Relaxed surfaces of Sn3Te2Se (P-3m1)

Miller indices refer to the conventional cell with roughly a = 4.4 Å, c = 10.8 Å. A slab's termination, or an adsorbate's site, needn't be the most stable one. Unless it was free, the lattice is the bulk crystal's, which may come from another functional.

A (20-23) slab (14 Se, 42 Sn and 28 Te atoms), relaxed in r2SCAN+rVV10 with the first 30 atoms held:
84
Lattice="8.7969 0 0 2.1992 24.2764 0 0 0 26.0426" pbc="T T F"
Sn 4.398 17.999 10.986
Sn 8.797 17.999 10.986
Se 2.199 15.966 11.341
Se 6.598 15.966 11.341
Sn 4.398 13.933 11.696
Sn 8.797 13.933 11.696
Te 2.199 11.691 11.938
Te 6.598 11.691 11.938
Sn 4.398 9.449 12.181
Sn 8.797 9.449 12.181
Te 2.199 7.207 12.424
Te 6.598 7.207 12.424
Sn 4.398 4.964 12.667
Sn 8.797 4.964 12.667
Se 2.199 2.931 13.021
Se 6.598 2.931 13.021
Sn 4.398 0.899 13.376
Sn 8.797 0.899 13.376
Te 4.398 22.932 13.619
Te 8.797 22.932 13.619
Sn 2.199 20.69 13.861
Sn 6.598 20.69 13.861
Te 4.398 18.448 14.104
Te 8.797 18.448 14.104
Sn 2.199 16.206 14.347
Sn 6.598 16.206 14.347
Se 4.398 14.173 14.702
Se 8.797 14.173 14.702
Sn 2.199 12.14 15.056
Sn 6.598 12.14 15.056
Sn 2.22 23.994 7.208
Te 4.39 22.038 7.331
Te 8.846 22.057 7.325
Sn 2.196 19.942 7.717
Sn 6.567 19.541 7.835
Se 4.515 17.703 8.171
Se 8.718 17.694 8.181
Sn 6.576 15.744 8.546
Sn 2.097 15.65 8.576
Te 4.367 13.456 8.657
Te 8.819 13.453 8.652
Sn 2.168 11.336 9.005
Sn 6.471 11.254 9.017
Te 8.784 8.972 9.136
Te 4.403 8.981 9.155
Sn 2.04 6.794 9.506
Sn 6.575 6.869 9.498
Se 4.408 4.628 9.923
Se 8.853 4.658 9.854
Te 8.813 0.396 10.119
Te 4.419 0.45 10.137
Sn 6.493 2.73 10.14
Sn 2.199 2.761 10.126
Sn 4.442 22.543 10.26
Sn 8.739 22.555 10.253
Te 2.213 20.2 10.68
Te 6.611 20.225 10.711
Te 8.784 9.914 15.331
Te 4.385 9.939 15.363
Sn 2.155 7.595 15.783
Sn 6.656 7.584 15.79
Sn 2.199 3.101 15.917
Sn 6.703 3.132 15.902
Te 8.776 5.412 15.905
Te 4.382 5.467 15.923
Se 8.787 1.235 16.12
Se 4.342 1.204 16.189
Sn 4.558 23.345 16.536
Sn 8.82 23.27 16.545
Te 2.194 21.158 16.888
Te 6.611 21.167 16.907
Sn 4.429 18.803 17.038
Sn 8.923 18.885 17.026
Te 2.23 16.683 17.386
Te 6.576 16.686 17.39
Sn 8.819 14.395 17.496
Sn 4.501 14.489 17.467
Se 2.083 12.436 17.871
Se 6.677 12.445 17.862
Sn 8.828 10.598 18.207
Sn 4.402 10.197 18.326
Te 2.208 8.101 18.711
Te 6.548 8.082 18.718
Sn 4.377 6.145 18.835
